Relaxed structures: Cd3W on amorphous Al2O3

The learned potential PET-MAD made the oxide and the electrode by melting and quenching. DFT then relaxed the atoms toward forces of 0.1 eV/Å.

A periodic stack of oxide and electrode (Al58Cd45O87W15), relaxed in r2SCAN:
205
Lattice="10.5 0 0 0 10.5 0 0 0 28.6444" pbc="T T T"
O 8.919 2.254 0.222
O 0.893 6.53 0.179
Al 1.636 2.875 0.301
O 6.473 6.564 0.398
O 8.949 8.212 0.382
Al 8.377 9.968 0.425
O 3.283 2.161 0.552
O 9.118 5.731 0.593
Al 4.741 1.096 0.669
O 0.289 3.818 1.086
Al 5.186 5.601 1.133
O 0.895 1.155 1.172
Al 7.623 7.489 1.321
O 2.534 9.067 1.365
O 3.558 6.163 1.456
O 6.967 9.088 1.51
Al 0.07 5.501 1.647
O 8.575 0.368 1.996
Al 9.158 2.058 1.972
O 5.705 0.974 2.164
O 5.853 4.844 2.537
O 7.837 3.141 2.573
Al 6.916 10.243 2.819
Al 0.961 0.824 2.878
O 1.186 6.141 2.871
O 7.511 6.788 2.952
Al 2.283 9.218 3.002
Al 7.73 4.905 3.113
Al 2.897 6.302 3.061
Al 6.421 2.239 3.193
O 9.502 5.215 3.265
O 10.387 2.112 3.384
O 0.518 9.631 3.382
O 2.608 0.422 3.53
O 2.936 7.871 3.907
O 3.382 4.94 4.033
O 6.096 9.137 4.129
O 7.241 0.976 4.167
O 5.183 2.891 4.214
Al 5.21 4.694 4.226
Al 6.66 7.454 4.34
Al 0.198 5.927 4.356
O 7.103 4.564 4.756
O 5.323 6.412 4.844
Al 0.187 2.799 5.034
Al 0.177 9.197 5.078
O 0.477 7.445 5.236
Al 2.614 0.63 5.338
O 0.878 4.508 5.252
O 1.567 1.945 5.58
Al 2.677 4.655 5.681
Al 2.571 7.957 5.692
Al 5.404 9.773 5.707
O 4.351 0.738 5.771
Al 7.917 1.051 5.797
O 9.097 2.52 5.782
O 7.681 7.545 5.76
O 1.811 9.576 5.787
O 9.298 10.015 5.818
Al 5.015 2.422 5.934
Al 7.814 3.749 6.151
O 4.302 8.485 6.247
O 4.022 3.782 6.339
O 2.952 6.332 6.348
O 6.71 2.379 6.476
Al 4.723 6.746 6.523
O 6.903 10.179 6.591
Al 8.188 8.957 6.732
O 8.434 5.014 7.15
Al 7.593 6.531 7.344
O 5.915 6.357 7.643
O 8.471 7.905 8.086
Cd 10.446 4.865 8.244
Cd 1.332 2.176 8.934
Cd 1.807 9.848 9.166
Cd 4.186 0.9 9.3
Cd 9.916 7.536 9.879
Cd 3.778 3.591 10.193
Cd 9.52 0.254 10.326
Cd 9.115 3.097 10.544
Cd 6.544 1.893 10.581
W 1.063 4.619 10.71
Cd 7.001 9.203 10.694
W 2.116 7.1 10.817
Cd 4.25 8.963 10.905
Cd 5.133 5.781 11.589
Cd 7.933 6.266 11.687
W 1.103 9.231 11.796
Cd 2.024 1.74 11.962
W 9.182 8.829 12.447
W 0.273 6.7 12.571
W 2.609 4.739 12.706
W 10.461 4.149 12.889
Cd 4.761 2.678 12.993
Cd 6.723 0.459 13.128
Cd 7.597 3.597 13.13
W 2.974 7.29 13.109
Cd 10.055 1.039 13.348
Cd 5.879 7.964 13.613
Cd 3.365 10.176 13.628
Cd 4.908 5.192 14.548
Cd 8.595 6.341 14.46
Cd 2.036 2.851 14.718
Cd 0.806 8.797 14.701
Cd 1.135 5.884 15.112
Cd 8.326 9.496 15.063
Cd 9.71 2.981 15.547
Cd 5.555 10.099 15.781
W 3.779 7.393 15.986
Cd 4.658 2.411 16.051
Cd 7.129 4.302 16.051
W 6.546 7.222 16.451
Cd 2.82 10.445 16.613
Cd 7.575 1.543 16.808
Cd 10.377 0.132 16.901
Cd 9.415 7.499 16.925
W 3.086 5.059 16.989
W 1.731 7.909 17.37
Cd 1.554 2.576 17.483
Cd 0.389 5.276 17.972
W 4.901 8.302 18.117
Cd 7.581 9.41 18.103
W 5.351 5.861 18.212
Cd 8.139 5.405 18.54
Cd 9.533 2.805 18.792
Cd 4.119 3.217 18.84
Cd 5.139 0.535 18.865
W 2.937 6.551 18.997
Cd 10.332 8.844 19.355
Cd 6.815 2.744 19.451
Cd 2.73 9.602 19.611
Cd 0.817 1.053 20.263
Al 6.48 5.891 20.837
O 2.194 6.232 20.904
O 9.812 7.598 21.221
O 6.458 2.098 21.683
O 5.095 4.897 21.661
O 6.801 7.487 21.658
Al 3.589 5.762 21.948
Al 0.732 6.778 21.878
O 7.563 4.887 22.059
Al 8.441 8.133 22.205
O 7.996 9.791 22.419
Al 6.216 3.667 22.46
Al 6.843 0.59 22.609
O 0.131 5.23 22.655
O 4.058 7.278 22.784
Al 5.605 8.142 22.837
O 5.34 9.92 23.028
Al 8.921 5.199 23.158
O 1.269 7.661 23.316
O 2.719 5.185 23.355
O 8.964 7.041 23.713
O 4.331 1.986 23.843
O 7.101 1.592 24.037
Al 1.165 4.782 24.07
Al 4.315 0.229 24.231
O 5.937 4.052 24.195
Al 2.756 6.917 24.183
O 6.341 7.342 24.249
O 9.064 3.891 24.287
O 2.601 0.553 24.85
Al 5.76 5.694 24.794
Al 10.437 7.439 24.812
Al 8.284 2.492 24.938
O 1.425 3.201 24.866
Al 2.972 2.337 24.953
Al 5.658 2.326 25.159
O 1.178 6.169 25.215
O 3.167 8.49 25.213
O 4.153 6.162 25.345
O 0.219 9.231 25.317
O 9.615 1.46 25.588
Al 1.906 9.661 25.636
O 5.295 0.471 25.678
Al 7.447 7.687 25.724
O 7.817 9.458 25.821
O 6.899 5.937 26.148
Al 9.367 10.213 26.066
O 7.094 2.607 26.245
Al 0.235 2.782 26.162
O 4.104 2.912 26.183
Al 4.296 7.598 26.303
O 9.289 7.246 26.382
O 5.842 8.285 26.689
Al 6.136 10.03 26.899
O 10.032 4.106 26.954
O 1.179 1.971 27.419
O 1.967 9.842 27.416
Al 6.613 5.35 27.722
O 3.363 7.46 27.784
O 9.769 10.268 27.817
Al 4.106 3.326 27.917
O 7.225 0.379 28.019
Al 7.269 2.266 27.988
Al 9.818 6.985 28.062
Al 0.811 0.431 28.215
O 2.517 4.304 28.21
O 4.951 4.893 28.168
O 7.522 4.061 28.303
O 4.635 10.124 28.324
O 5.566 2.35 28.441
Al 9.28 4 28.486
Al 2.557 6.039 28.53
Al 3.215 9.113 28.471

A periodic stack of oxide and electrode (Al58Cd45O87W15), relaxed in r2SCAN:
205
Lattice="10.5 0 0 0 10.5 0 0 0 28.3224" pbc="T T T"
O 9.896 1.146 0.014
O 2.348 1.958 0.307
O 7.124 2.672 0.291
O 6.812 7.743 0.526
O 2.155 9.991 0.665
Al 8.234 1.383 0.82
Al 2.133 8.143 0.757
Al 0.276 10.131 0.941
O 4.063 8.211 1.02
O 5.077 3.807 1.082
Al 6.887 4.367 1.12
O 0.228 3.344 1.216
Al 1.359 4.834 1.274
O 2.199 6.535 1.533
Al 2.384 0.966 1.728
O 0.489 8.46 1.691
O 10.331 5.562 1.994
O 6.504 5.788 2.256
Al 7.135 7.418 2.289
O 0.796 0.657 2.436
O 8.593 0.848 2.404
Al 4.075 3.478 2.5
O 7.919 3.898 2.481
Al 9.659 3.983 2.462
O 2.59 4.398 2.58
Al 10.434 7.15 2.721
Al 4.416 8.407 2.739
O 3.648 1.723 2.799
O 8.712 7.488 3.111
O 6.132 8.671 3.081
Al 2.622 6.075 3.175
Al 9.928 1.169 3.456
O 4.067 6.925 3.684
O 3.585 9.653 3.696
O 9.966 2.92 3.842
Al 6.841 4.718 3.819
O 5.088 4.003 3.867
O 1.195 6.73 3.972
Al 4.109 0.812 4.253
O 5.872 0.652 4.635
O 9.13 5.369 4.737
Al 6.369 9.429 4.734
O 6.727 6.321 4.793
Al 8.444 7.01 4.924
O 9.852 0.367 5.021
O 7.377 3.456 5.059
O 2.575 3.42 5.167
Al 9.148 3.723 5.237
Al 5.076 6.78 5.242
O 7.846 8.806 5.36
Al 4.178 3.969 5.459
O 5.049 8.538 5.62
Al 3.353 9.184 5.562
Al 6.563 2.022 5.729
O 9.963 7.704 5.736
O 3.324 0.453 5.829
Al 1.033 6.884 5.759
Al 9.441 9.368 5.959
O 4.321 5.546 6.143
O 2.268 8.046 6.153
O 4.943 2.563 6.255
O 10.224 2.921 6.458
Al 1.433 3.644 6.479
O 1.218 5.388 6.628
Al 9.521 1.265 6.664
O 7.812 1.392 6.67
Al 3.685 1.601 7.221
O 9.887 10.228 7.417
O 2.365 2.715 7.691
Cd 2.829 6.02 8.249
Cd 6.51 8.963 8.822
Cd 7.969 6.536 9.086
Cd 5.511 4.888 9.307
Cd 4.717 0.665 9.398
Cd 9.438 9.374 9.49
W 2.991 3.154 9.762
Cd 3.818 8.257 10.15
Cd 0.265 4.735 10.164
Cd 1.947 0.319 10.47
Cd 7.264 0.977 10.564
Cd 7.758 3.862 10.795
Cd 9.984 1.801 10.857
Cd 0.958 7.819 10.86
W 3.078 5.409 10.96
W 4.896 2.913 11.461
Cd 5.747 6.556 11.926
W 1.986 2.876 12.049
Cd 8.897 6.407 11.954
Cd 4.814 10.482 12.213
Cd 8.632 9.559 12.357
W 1.185 5.673 12.733
W 9.932 3.791 12.974
Cd 3.303 7.83 13.026
Cd 7.277 1.656 13.347
W 3.759 4.86 13.435
Cd 2.151 10.413 13.364
W 3.932 2.414 13.737
Cd 6.753 4.472 13.693
W 0.239 8.065 13.925
Cd 10.26 1.126 14.052
Cd 7.513 7.528 14.213
W 1.262 3.576 14.768
W 9.695 5.733 14.787
Cd 5.478 0.166 15.1
W 1.931 6.379 15.193
Cd 5.015 6.464 15.337
Cd 8.394 10.091 15.452
Cd 8.754 3.156 15.677
Cd 2.723 1.162 15.973
W 0.718 9.441 15.964
Cd 3.533 8.811 16.114
Cd 6.045 2.842 16.221
Cd 3.553 4.116 16.35
W 9.591 7.615 16.506
W 0.543 4.998 16.817
Cd 6.373 8.453 16.775
Cd 7.563 5.559 16.864
Cd 0.312 1.977 17.163
Cd 1.46 7.528 18.058
Cd 6.649 0.443 18.152
Cd 9.687 10.067 18.298
Cd 4.173 2.066 18.517
Cd 2.3 10.258 18.583
Cd 7.932 2.941 18.728
Cd 2.641 5.082 18.907
Cd 4.329 7.587 18.905
Cd 8.072 7.77 19.02
Cd 5.744 5.036 19.338
Cd 10.418 4.12 19.441
Al 3.31 0.744 21.111
O 4.67 2.024 21.207
O 7.845 8.542 21.222
O 2.126 9.992 21.348
O 7.52 0.983 21.374
Al 8.875 2.281 21.649
O 10.126 3.586 21.62
O 9.948 0.837 21.675
O 4.779 4.624 21.674
O 2.311 2.194 21.8
Al 8.601 10.05 21.864
O 4.744 10.19 21.931
Al 5.897 1.067 22.004
Al 3.766 3.277 22.121
Al 0.723 10.279 22.254
Al 1.122 3.326 22.447
Al 7.387 7.339 22.358
O 5.557 7.385 22.428
O 10.071 8.992 22.615
O 2.332 4.59 22.734
O 7.318 5.525 22.679
Al 5.514 5.648 22.774
Al 4.653 8.808 22.972
O 8.383 2.761 23.423
O 6.097 1.628 23.64
O 8.193 10.289 23.629
Al 8.225 4.49 23.838
O 1.104 0.189 24.011
O 3.996 3.124 23.972
O 7.982 7.677 23.969
O 3.232 8.766 24.076
O 0.732 2.963 24.171
Al 3.246 4.693 24.223
Al 9.268 8.916 24.222
O 4.789 5.605 24.434
Al 7.742 1.31 24.454
O 5.602 9.168 24.458
O 9.624 5.136 24.731
Al 1.737 9.268 24.846
Al 0.456 1.466 25.038
Al 5.118 2.182 25.034
Al 6.922 8.336 25.225
O 0.265 8.357 25.169
Al 0.542 4.303 25.291
O 7.308 4.608 25.405
O 2.107 5.176 25.491
Al 4.183 9.632 25.49
O 4.04 0.914 25.637
O 9.323 1.063 25.576
O 6.628 1.335 25.95
Al 5.679 5.288 26.007
O 8.293 9.124 25.984
O 6.528 6.985 26.339
O 5.098 3.575 26.447
O 2.566 9.681 26.358
O 1.408 1.725 26.472
Al 8.78 4.859 26.482
O 10.169 3.756 26.775
Al 0.092 7.842 26.852
O 5.258 9.206 26.946
O 9.348 6.603 27.035
Al 9.026 10.464 26.994
Al 2.612 5.804 27.131
Al 2.887 0.883 27.157
O 4.349 6.247 27.214
Al 6.077 0.271 27.257
O 1.679 7.317 27.472
Al 7.74 6.897 27.644
O 10.194 9.302 27.731
Al 0.747 2.682 27.944
Al 5.405 2.766 28.008
O 1.916 4.487 27.995
O 7.573 5.157 27.972
Al 5.141 7.732 27.964
O 7.59 0.074 28.115
O 4.75 1.142 28.056

A periodic stack of oxide and electrode (Al58Cd45O87W15), relaxed in r2SCAN:
205
Lattice="10.5 0 0 0 10.5 0 0 0 28.6989" pbc="T T T"
O 8.376 8.117 0.174
O 0.638 0.418 0.347
O 6.083 10.327 0.41
O 8.302 1.679 0.545
O 5.759 7.158 0.485
Al 6.481 5.585 0.595
Al 6.669 8.634 0.664
Al 9.455 6.851 0.779
Al 9.818 1.159 1.222
Al 2.136 1.085 1.338
Al 3.447 5.694 1.331
O 5.007 4.706 1.383
Al 1.977 8.408 1.524
O 8.035 5.96 1.584
Al 7.112 0.64 1.784
O 0.472 7.335 1.753
O 3.136 2.422 2.046
O 6.04 1.911 2.29
Al 4.809 3.087 2.337
O 2.167 4.877 2.346
O 3.228 7.294 2.265
O 2.307 10.015 2.28
O 0.62 1.774 2.415
O 6.942 9.28 2.382
O 8.892 0.491 2.614
Al 1.05 6.092 2.994
O 10.012 5.326 3.34
Al 8.264 5.656 3.258
Al 2.387 3.263 3.456
Al 10.155 0.956 3.742
O 4.128 3.816 3.862
O 7.882 4.084 3.966
Al 6.854 8.58 3.968
Al 2.34 10.368 4.022
Al 3.597 7.414 4.106
O 8.06 7.157 4.192
O 5.458 7.526 4.268
O 1.716 6.982 4.358
O 2.705 1.533 4.464
Al 9.858 4.014 4.55
O 0.622 10.167 4.533
O 1.197 3.918 4.71
O 3.364 9.126 4.709
O 9.745 2.238 4.821
O 6.892 9.821 5.312
Al 4.356 4.453 5.472
O 3.852 6.169 5.484
O 5.468 2.045 5.639
Al 7.422 3.931 5.696
Al 3.77 1.765 5.897
O 8.954 5.008 5.944
Al 8.63 6.782 5.881
O 6.002 4.963 5.962
Al 5.511 6.788 5.976
Al 1.264 6.988 6.089
O 10.083 7.722 6.066
Al 0.211 9.421 6.165
Al 6.718 1.016 6.25
O 3.268 3.416 6.434
O 7.888 2.388 6.523
Al 1.538 3.882 6.513
Al 3.432 9.239 6.54
Al 9.629 1.847 6.601
O 7.168 7.384 6.664
O 1.772 8.611 6.712
O 9.71 0.138 6.801
O 3.511 0.405 6.918
O 4.877 8.286 6.889
O 1.423 5.548 6.996
Al 6.51 9.028 6.956
O 0.416 2.79 7.252
O 6.611 0.065 7.721
Cd 2.253 5.694 9.205
Cd 3.356 0.683 9.394
Cd 0.752 1.697 9.645
Cd 5.451 5.891 9.623
Cd 1.985 8.747 9.945
Cd 6.998 0.203 10.038
Cd 8.245 4.907 10.003
Cd 10.259 6.903 10.161
Cd 9.744 9.8 10.528
Cd 7.541 7.86 10.63
Cd 3.346 3.46 10.817
Cd 4.781 8.87 10.898
Cd 8.846 2.154 11.326
Cd 0.515 4.097 11.274
Cd 6.264 3.676 11.569
Cd 3.445 6.491 11.699
Cd 4.954 1.195 11.776
Cd 0.947 7.929 12.688
Cd 9.534 5.802 12.958
Cd 6.071 6.845 13.09
Cd 2.957 9.921 13.11
Cd 2.085 2.32 13.216
Cd 0.003 0.313 13.312
Cd 8.616 8.523 13.38
Cd 7.317 1.615 13.73
W 4.321 4.409 13.703
W 1.791 5.22 13.697
Cd 5.946 9.606 13.798
W 9.882 3.036 13.969
Cd 7.447 4.6 14.21
Cd 4.43 1.509 14.518
W 3.346 7.24 14.465
Cd 1.244 9.148 15.527
W 0.459 4.546 15.696
W 4.998 5.776 15.7
W 2.973 3.698 15.82
Cd 9.677 7.202 15.854
W 8.888 10.482 15.888
Cd 6.93 8.109 16.034
W 5.931 3.231 16.143
Cd 4.069 9.418 16.117
Cd 0.919 1.621 16.223
W 8.582 2.491 16.23
W 6.391 0.661 16.539
W 2.172 6.31 16.465
Cd 7.743 5.309 17.085
W 3.985 1.788 17.418
W 4.52 4.233 17.964
W 9.146 0.693 18.21
Cd 0.061 8.762 18.302
Cd 10.441 5.851 18.411
Cd 5.332 7.098 18.396
Cd 1.821 3.504 18.609
Cd 1.662 0.598 18.833
Cd 7.302 9.214 18.834
Cd 6.696 2.363 18.882
Cd 4.505 9.954 18.923
Cd 9.48 3.307 19.141
Cd 2.744 6.242 19.423
Cd 5.603 4.875 20.397
Al 8.477 9.502 21.363
O 10.156 8.579 21.604
O 9.514 0.454 21.684
Al 8.2 1.743 21.676
O 2.934 6.451 21.781
O 7.151 0.188 21.925
O 2.416 9.564 21.936
O 3.939 3.717 22.022
O 4.591 0.982 22.122
O 1.353 1.411 22.126
O 6.859 2.954 22.124
O 6.663 5.641 22.151
O 5.101 8.466 22.2
Al 0.539 10.086 22.15
Al 3.304 8.065 22.368
Al 2.901 0.698 22.494
Al 5.186 2.648 22.532
O 9.232 3.035 22.486
O 7.912 8.162 22.594
Al 5.674 10.139 22.642
Al 2.895 4.923 22.688
Al 6.388 7.265 22.697
Al 9.535 7.394 22.728
Al 0.41 2.702 22.915
Al 7.871 4.402 22.869
O 9.268 5.648 22.854
O 1.214 4.341 23.117
O 0.661 9.789 23.926
Al 0.079 5.399 24.049
O 0.265 7.166 24.042
O 3.053 7.822 24.106
O 2.931 0.877 24.262
O 5.209 2.603 24.308
O 3.562 5.138 24.344
O 5.904 7.12 24.42
O 5.449 10.189 24.387
O 0.386 2.139 24.602
O 7.563 4.583 24.616
Al 1.433 8.253 24.875
Al 1.338 0.529 25.017
Al 4.201 6.697 25.049
Al 4.462 1.166 25.142
Al 4.521 3.926 25.303
Al 6.798 5.895 25.42
O 10.424 4.805 25.733
Al 5.457 9.227 25.935
O 5.255 5.323 26.095
O 1.875 9.539 26.057
O 3.679 2.643 26.169
Al 0.14 2.928 26.194
O 1.758 6.857 26.273
O 8.172 6.559 26.387
O 4.305 7.894 26.432
O 4.67 0.171 26.621
O 1.1 1.29 26.713
O 6.937 8.973 26.74
O 9.076 3.141 27.014
Al 8.928 5.011 26.99
Al 8.459 8.273 27.05
O 9.966 9.089 26.97
Al 2.488 2.265 27.337
Al 1.228 5.489 27.325
O 1.444 3.697 27.382
Al 2.881 7.627 27.421
Al 0.9 9.907 27.521
O 6.018 2.298 27.792
Al 7.623 2.804 28.03
Al 5.065 0.92 28.144
O 7.455 4.615 28.152
O 10.132 5.806 28.184
O 2.71 6.087 28.451
O 2.088 8.765 28.52
O 3.249 1.252 28.574

A periodic stack of oxide and electrode (Al58Cd45O87W15), relaxed in r2SCAN:
205
Lattice="10.5 0 0 0 10.5 0 0 0 28.1088" pbc="T T T"
O 8.051 3.063 0.131
O 9.019 5.689 0.21
O 8.228 0.28 0.358
O 5.294 3.121 0.376
O 5.922 6.575 0.611
Al 5.024 5.011 0.657
Al 7.721 6.904 0.733
O 4.616 0.512 1.022
O 3.243 5.052 1.036
O 3.817 8.352 0.952
Al 2.199 7.45 1.202
Al 2.999 10.024 1.218
Al 0.73 1.886 1.307
Al 6.771 3.076 1.331
O 0.764 6.203 1.269
O 7.244 8.43 1.673
O 2.191 1.011 1.842
Al 5.4 7.939 1.805
O 1.408 3.348 1.856
O 1.648 9.032 2.014
Al 8.27 0.588 2.068
O 6.231 4.514 2.155
O 9.875 1.337 2.311
O 6.822 1.604 2.324
Al 2.024 4.958 2.426
O 8.175 6.35 2.544
Al 5.343 0.614 2.635
Al 9.969 6.19 2.564
O 2.609 6.705 2.836
Al 2.664 2.303 3.048
O 5.275 9.387 2.974
O 9.972 7.904 3.179
Al 8.219 8.348 3.204
O 5.28 6.889 3.349
O 3.135 3.96 3.495
O 8.098 10.163 3.534
O 4.221 1.503 3.639
O 0.485 5.162 3.568
Al 6.538 5.538 3.619
Al 0.866 8.89 3.612
Al 10.346 1.252 4.002
O 1.464 1.854 4.287
Al 3.486 7.021 4.319
Al 5.84 8.791 4.604
O 0.07 10.126 4.634
O 7.442 7.898 4.758
O 9.039 1.998 4.877
O 5.49 4.728 4.946
O 7.849 5.199 4.919
O 1.909 8.295 4.944
Al 3.825 4.273 5.082
Al 7.489 0.904 5.249
O 5.895 10.472 5.202
Al 0.949 5.159 5.257
Al 4.691 1.385 5.431
O 2.728 5.684 5.359
O 4.393 8.178 5.389
O 6.338 2.296 5.567
O 10.399 6.445 5.929
Al 8.416 6.624 5.876
Al 1.943 1.915 6.027
O 3.539 2.781 5.966
Al 6.891 3.989 5.997
O 3.172 0.372 6.077
O 0.776 3.651 6.103
Al 3.135 9.123 6.185
Al 9.757 2.755 6.38
Al 9.97 10.313 6.408
Al 0.958 7.741 6.538
O 8.291 0.144 6.584
O 0.373 1.32 6.78
O 8.334 3.494 7.029
O 10.351 8.856 7.178
O 2.443 8.082 7.401
Cd 7.302 6.793 8.21
Cd 5.155 4.859 8.41
Cd 7.12 9.993 8.683
Cd 7.513 2.507 8.95
Cd 2.964 6.787 9.205
Cd 4.548 2.181 9.288
Cd 9.531 8.328 9.362
Cd 5.618 7.801 10.174
Cd 3.737 10.1 10.216
Cd 9.336 0.761 10.351
Cd 6.359 4.068 11.024
Cd 3.448 4.606 11.081
Cd 0.962 9.366 11.124
Cd 0.868 6.435 11.226
Cd 8.343 6.359 11.235
Cd 1.195 2.166 11.502
Cd 9.303 3.532 11.568
Cd 4.181 1.651 12.098
W 3.384 7.89 12.097
Cd 5.896 9.573 12.641
Cd 7.194 1.695 12.839
W 5.514 6.38 12.759
Cd 2.105 0.136 13.361
Cd 9.472 10.178 13.373
W 7.559 4.749 13.541
W 5.016 3.88 13.628
W 2.711 5.809 13.57
W 10.24 5.531 13.769
W 0.863 7.936 13.816
W 2.28 3.338 13.925
Cd 7.985 7.654 13.858
Cd 9.783 2.562 14.366
W 3.861 8.337 14.503
Cd 4.171 1.236 15.083
W 5.293 6.276 15.239
Cd 6.856 2.665 15.596
W 3.871 4.173 15.835
W 0.899 4.621 15.827
W 8.687 5.335 15.808
Cd 6.083 9.882 15.763
W 10.077 7.593 15.89
W 2.219 6.872 15.958
Cd 1.498 9.836 15.988
Cd 8.813 10.492 16.255
Cd 1.839 2.095 16.707
Cd 7.262 7.537 16.887
Cd 9.496 3.054 17.413
Cd 4.257 8.095 17.535
Cd 6.527 4.691 17.604
Cd 4.831 2.329 17.923
Cd 2.458 4.883 18.268
Cd 10.195 5.875 18.276
Cd 1.327 8.295 18.391
Cd 0.153 0.655 18.6
Cd 3.132 0.106 18.682
Cd 8.945 8.818 18.742
Cd 5.986 10.011 18.8
Cd 7.629 1.729 19.046
Cd 4.664 5.313 19.811
Cd 6.696 7.291 19.921
O 9.581 5.95 20.513
O 0.22 0.579 21.08
O 3.068 0.444 21.21
Al 10.421 7.26 21.401
O 8.009 1.791 21.546
Al 1.548 10.073 21.523
O 1.444 8.269 21.573
Al 9.204 4.721 21.68
Al 9.686 1.644 21.921
O 10.349 3.358 21.907
O 7.507 4.403 22.015
Al 3.698 1.757 22.122
O 5.118 2.878 22.094
O 1.044 5.925 22.268
O 9.257 8.172 22.294
Al 6.864 2.794 22.357
O 2.749 3.232 22.548
O 6.488 7.238 22.47
Al 1.28 4.171 22.637
Al 2.286 7.152 22.824
O 3.776 8.264 22.994
Al 4.28 4.183 23.142
O 3.57 5.83 23.065
Al 7.784 8.373 23.158
O 9.185 5.55 23.301
Al 7.405 5.808 23.304
O 1.718 10.276 23.35
Al 4.963 6.955 23.475
O 4.212 0.862 23.654
O 9.626 1.063 23.671
Al 3.396 9.795 23.734
O 7.218 9.877 23.695
O 5.833 5.105 23.765
O 6.81 2.098 24.089
Al 7.973 0.747 24.335
O 0.906 4.438 24.338
Al 0.007 6.022 24.4
Al 0.593 0.506 24.469
O 1.29 7.351 24.473
O 7.74 7.234 24.561
Al 5.153 1.871 24.78
O 4.463 3.483 24.838
O 5.167 6.899 25.284
O 1.232 1.913 25.377
O 3.313 9.158 25.396
Al 5.309 5.052 25.582
Al 0.512 3.521 25.759
Al 1.688 8.424 25.891
O 0.785 9.983 25.904
O 9.851 5.809 26.026
Al 6.775 7.303 26.049
O 8.227 0.517 26.088
O 9.325 3.173 26.174
O 4.932 1.031 26.344
O 6.955 5.307 26.358
Al 4.379 9.792 26.642
O 5.982 9.1 26.709
Al 1.612 0.964 26.867
Al 8.513 4.639 26.916
O 4.298 4.926 27.013
O 1.195 4.509 27.118
Al 7.611 9.673 27.217
Al 8.891 1.729 27.319
O 8.015 7.922 27.293
O 1.492 7.473 27.405
O 2.793 2.399 27.51
O 2.827 10.305 27.55
Al 2.818 4.185 27.638
Al 0.263 6.059 27.589
O 0.169 1.47 27.822
Al 4.388 1.768 27.887
